Relaxed crystal structures

GaSn3S7 (R-3), relaxed in r2SCAN+rVV10:
{"group": "R-3", "cell": {"a": 9.683, "c": 18.324}, "sites": [["Ga", "6c", 0, 0, 0.0641], ["Sn", "18f", 0.2837, 0.8581, -0.0016], ["S", "18f", 0.7936, 0.7452, 0.0897], ["S", "18f", 0.3789, 0.4766, 0.0785], ["S", "6c", 0, 0, 0.2523]]}

GaSn3S7 (P-1), no spin, relaxed in r2SCAN+rVV10:
{"group": "P-1", "cell": {"a": 9.669, "b": 9.667, "c": 7.187, "alpha": 112.6, "beta": 61, "gamma": 119.95}, "sites": [["Ga", "2i", 0.945, 0.0261, 0.1879], ["Sn", "2i", 0.2843, 0.8563, -0.0047], ["Sn", "2i", 0.1432, 0.4252, -0.0006], ["Sn", "2i", 0.5741, 0.7156, -0.002], ["S", "2i", 0.7163, 0.7827, 0.2664], ["S", "2i", 0.1774, 0.0863, 0.2664], ["S", "2i", 0.8723, 0.243, 0.2698], ["S", "2i", 0.3112, 0.5072, 0.2358], ["S", "2i", 0.4559, 0.937, 0.2346], ["S", "2i", 0.0274, 0.654, 0.2341], ["S", "2i", 0.5993, 0.3684, 0.2363]]}

Sn4GeS10 (R-3m), relaxed in r2SCAN+rVV10:
{"group": "R-3m", "cell": {"a": 10.923, "c": 25.556}, "sites": [["Ge", "6c", 0, 0, 0.0901], ["Sn", "18f", 0.3322, 0, 0], ["Sn", "6c", 0, 0, 0.3349], ["S", "6c", 0, 0, 0.1707], ["S", "18h", 0.1164, 0.8836, 0.0623], ["S", "18h", 0.7786, 0.2214, 0.0566], ["S", "18h", 0.4451, 0.5549, 0.0581]]}

Sn9S19 (R3m), no spin, relaxed in r2SCAN+rVV10:
{"group": "R3m", "cell": {"a": 11.014, "c": 20.85}, "sites": [["Sn", "9b", 0.1155, 0.8845, -0.0049], ["Sn", "9b", 0.4456, 0.5544, 0.0025], ["Sn", "9b", 0.7778, 0.2222, 0], ["S", "3a", 0, 0, 0.06], ["S", "3a", 0, 0, 0.1523], ["S", "3a", 0, 0, 0.4047], ["S", "3a", 0, 0, 0.7369], ["S", "18c", 0.3324, 0.0008, 0.0709], ["S", "9b", 0.2241, 0.7759, 0.9299], ["S", "9b", 0.555, 0.445, 0.9301], ["S", "9b", 0.8871, 0.1129, 0.9276]]}

MgSn24S53 (Cm), relaxed in r2SCAN+rVV10:
{"group": "Cm", "cell": {"a": 31.798, "b": 18.321, "c": 12.334, "beta": 148.35}, "sites": [["Mg", "2a", -0.0335, 0, -0.1219], ["Sn", "4b", -0.0188, 0.2043, -0.0678], ["Sn", "4b", 0.0023, 0.4001, 0.0043], ["Sn", "2a", 0.2137, 0, 0.0432], ["Sn", "4b", 0.2115, 0.2001, 0.0348], ["Sn", "4b", 0.202, 0.3994, 0.0047], ["Sn", "2a", 0.4194, 0, 0.0528], ["Sn", "4b", 0.4042, 0.2013, 0.0084], ["Sn", "4b", 0.3717, 0.4006, -0.0756], ["Sn", "2a", 0.602, 0, 0.0041], ["Sn", "4b", 0.5996, 0.2005, -0.0048], ["Sn", "4b", 0.5913, 0.4014, -0.0257], ["Sn", "2a", 0.7873, 0, -0.0342], ["Sn", "4b", 0.8035, 0.1998, 0.01], ["Sn", "4b", 0.8223, 0.3989, 0.0638], ["S", "2a", 0.1221, 0, 0.1752], ["S", "4b", 0.1297, 0.1985, 0.1979], ["S", "4b", 0.1424, 0.3984, 0.2267], ["S", "2a", 0.3595, 0, 0.2814], ["S", "4b", 0.3546, 0.206, 0.2629], ["S", "4b", 0.3408, 0.404, 0.2198], ["S", "2a", 0.5528, 0, 0.249], ["S", "4b", 0.539, 0.2082, 0.2088], ["S", "4b", 0.5077, 0.4068, 0.1172], ["S", "2a", 0.7432, 0, 0.2295], ["S", "4b", 0.7446, 0.1974, 0.2393], ["S", "4b", 0.7438, 0.399, 0.2449], ["S", "2a", 0.9209, 0, 0.1658], ["S", "4b", 0.9387, 0.1904, 0.207], ["S", "4b", 0.9591, 0.3938, 0.2686], ["S", "2a", 0.0635, 0, 0.7693], ["S", "4b", 0.0645, 0.2013, 0.7782], ["S", "4b", 0.0606, 0.4006, 0.776], ["S", "2a", 0.284, 0, 0.8434], ["S", "4b", 0.2685, 0.1957, 0.8051], ["S", "4b", 0.2413, 0.394, 0.7377], ["S", "2a", 0.4608, 0, 0.7797], ["S", "4b", 0.4536, 0.1899, 0.7503], ["S", "4b", 0.4443, 0.3899, 0.7125], ["S", "2a", 0.6532, 0, 0.7647], ["S", "4b", 0.6642, 0.2038, 0.7908], ["S", "4b", 0.6786, 0.3998, 0.8277], ["S", "2a", 0.8345, 0, 0.7092], ["S", "4b", 0.8458, 0.2068, 0.7373], ["S", "4b", 0.8654, 0.4038, 0.7966], ["S", "4b", 0.1179, 0.0904, 0.4337], ["S", "2a", 0.102, 0, 0.4938]]}

MgSn18S41 (P1), relaxed in r2SCAN+rVV10:
{"group": "P1", "cell": {"a": 15.989, "b": 15.998, "c": 11.409, "alpha": 133.81, "beta": 44.96, "gamma": 119.86}, "sites": [["Mg", "1a", 0.0454, 0.9818, 0.9036], ["Sn", "1a", 0.0572, 0.6319, -0.0059], ["Sn", "1a", 0.1105, 0.2564, -0.0141], ["Sn", "1a", 0.1865, 0.8826, -0.0502], ["Sn", "1a", 0.2089, 0.529, 0.0082], ["Sn", "1a", 0.2589, 0.1561, 0.0026], ["Sn", "1a", 0.3175, 0.7908, 0.0049], ["Sn", "1a", 0.361, 0.4241, 0.0157], ["Sn", "1a", 0.4107, 0.0638, 0.037], ["Sn", "1a", 0.4734, 0.6816, -0.0007], ["Sn", "1a", 0.5085, 0.3325, 0.0518], ["Sn", "1a", 0.5771, 0.9509, 0.0158], ["Sn", "1a", 0.6304, 0.5737, -0.0036], ["Sn", "1a", 0.6698, 0.2282, 0.0512], ["Sn", "1a", 0.7515, 0.8147, 0.9426], ["Sn", "1a", 0.7806, 0.4863, 0.034], ["Sn", "1a", 0.858, 0.1033, -0.0339], ["Sn", "1a", 0.9082, 0.7107, 0.9422], ["Sn", "1a", 0.9445, 0.379, 0.0211], ["S", "1a", 0.0523, 0.1968, 0.1899], ["S", "1a", 0.1058, 0.8427, 0.2016], ["S", "1a", 0.1483, 0.4728, 0.2226], ["S", "1a", 0.1974, 0.0971, 0.2191], ["S", "1a", 0.2585, 0.7399, 0.2247], ["S", "1a", 0.2978, 0.374, 0.2417], ["S", "1a", 0.3584, 1.0018, 0.238], ["S", "1a", 0.4159, 0.6347, 0.2227], ["S", "1a", 0.4534, 0.2759, 0.265], ["S", "1a", 0.5355, 0.8886, 0.2053], ["S", "1a", 0.5666, 0.5424, 0.2466], ["S", "1a", 0.634, 0.1587, 0.2291], ["S", "1a", 0.6928, 0.7774, 0.181], ["S", "1a", 0.7267, 0.4372, 0.255], ["S", "1a", 0.8221, 0.0257, 0.137], ["S", "1a", 0.845, 0.6941, 0.2092], ["S", "1a", 0.8923, 0.3108, 0.2142], ["S", "1a", 0.9729, 0.9255, 0.1297], ["S", "1a", -0.0049, 0.5888, 0.229], ["S", "1a", 0.9637, 0.7686, 0.7365], ["S", "1a", 0.9974, 0.4246, 0.7989], ["S", "1a", 0.0708, 0.0547, 0.7435], ["S", "1a", 0.1241, 0.6718, 0.7521], ["S", "1a", 0.161, 0.3227, 0.7889], ["S", "1a", 0.2479, 0.9416, 0.7439], ["S", "1a", 0.2712, 0.5804, 0.7844], ["S", "1a", 0.3275, 0.2134, 0.7802], ["S", "1a", 0.3922, 0.8453, 0.7778], ["S", "1a", 0.4229, 0.4731, 0.7883], ["S", "1a", 0.4708, 0.1201, 0.8223], ["S", "1a", 0.5324, 0.7396, 0.7883], ["S", "1a", 0.5739, 0.3685, 0.8042], ["S", "1a", 0.6266, 0.015, 0.8227], ["S", "1a", 0.6871, 0.6127, 0.7585], ["S", "1a", 0.7252, 0.2818, 0.8365], ["S", "1a", 0.7979, 0.8922, 0.7651], ["S", "1a", 0.8436, 0.5064, 0.7707], ["S", "1a", 0.8913, 0.1736, 0.798], ["S", "1a", 0.8778, 0.037, 0.435], ["S", "1a", 0.7341, 0.1356, 0.442], ["S", "1a", 0.7199, 0.031, 0.4984]]}

MgSn18S41 (P1), relaxed in r2SCAN+rVV10:
{"group": "P1", "cell": {"a": 16.053, "b": 15.989, "c": 9.145, "alpha": 78.69, "beta": 63.76, "gamma": 120.12}, "sites": [["Mg", "1a", -0.0155, -0.0125, 0.026], ["Sn", "1a", 0.054, 0.6303, -0.0011], ["Sn", "1a", 0.1164, 0.2758, -0.0377], ["Sn", "1a", 0.1551, 0.8953, -0.0001], ["Sn", "1a", 0.2175, 0.5322, -0.0219], ["Sn", "1a", 0.297, 0.1748, -0.0598], ["Sn", "1a", 0.3138, 0.7879, 0], ["Sn", "1a", 0.3824, 0.4316, -0.0347], ["Sn", "1a", 0.4274, 0.0547, -0.0153], ["Sn", "1a", 0.4624, 0.6751, 0.0159], ["Sn", "1a", 0.5455, 0.3275, -0.0362], ["Sn", "1a", 0.5605, 0.9354, 0.0339], ["Sn", "1a", 0.6259, 0.5733, 0.0134], ["Sn", "1a", 0.6836, 0.2077, -0.0003], ["Sn", "1a", 0.6991, 0.8196, 0.0649], ["Sn", "1a", 0.7888, 0.4711, 0.0011], ["Sn", "1a", 0.8347, 0.0967, 0.0214], ["Sn", "1a", 0.8826, 0.718, 0.0413], ["Sn", "1a", 0.9478, 0.3686, -0.0081], ["S", "1a", 0.0524, 0.0881, 0.1787], ["S", "1a", 0.0891, 0.7034, 0.2099], ["S", "1a", 0.1537, 0.3447, 0.1774], ["S", "1a", 0.2067, 0.9799, 0.1893], ["S", "1a", 0.2389, 0.5926, 0.2104], ["S", "1a", 0.3219, 0.2425, 0.1606], ["S", "1a", 0.3411, 0.859, 0.2211], ["S", "1a", 0.3963, 0.483, 0.2109], ["S", "1a", 0.4615, 0.1318, 0.1935], ["S", "1a", 0.4783, 0.7358, 0.2532], ["S", "1a", 0.5603, 0.3833, 0.206], ["S", "1a", 0.6066, 0.0178, 0.2293], ["S", "1a", 0.6551, 0.6389, 0.2401], ["S", "1a", 0.7195, 0.2818, 0.2098], ["S", "1a", 0.757, 0.9053, 0.2403], ["S", "1a", 0.8194, 0.5316, 0.2279], ["S", "1a", 0.8835, 0.1841, 0.208], ["S", "1a", 0.928, 0.8011, 0.2284], ["S", "1a", 0.9878, 0.4413, 0.2011], ["S", "1a", 0.9369, 0.9039, 0.8435], ["S", "1a", 0.0171, 0.5597, 0.7853], ["S", "1a", 0.0594, 0.1831, 0.796], ["S", "1a", 0.1142, 0.8164, 0.7964], ["S", "1a", 0.1805, 0.4625, 0.764], ["S", "1a", 0.2215, 0.0825, 0.7893], ["S", "1a", 0.2834, 0.7209, 0.7783], ["S", "1a", 0.346, 0.3577, 0.7544], ["S", "1a", 0.385, 0.9773, 0.7832], ["S", "1a", 0.4472, 0.6211, 0.7731], ["S", "1a", 0.5156, 0.2532, 0.7466], ["S", "1a", 0.5379, 0.8691, 0.8057], ["S", "1a", 0.6103, 0.5192, 0.7695], ["S", "1a", 0.648, 0.1305, 0.7918], ["S", "1a", 0.6886, 0.762, 0.8234], ["S", "1a", 0.7655, 0.4057, 0.7743], ["S", "1a", 0.7794, 0.0114, 0.8327], ["S", "1a", 0.8546, 0.662, 0.808], ["S", "1a", 0.9065, 0.2881, 0.792], ["S", "1a", 0.9294, 1.042, 0.4552], ["S", "1a", 0.0923, 1.0258, 0.5514], ["S", "1a", 0.0511, 0.124, 0.5048]]}
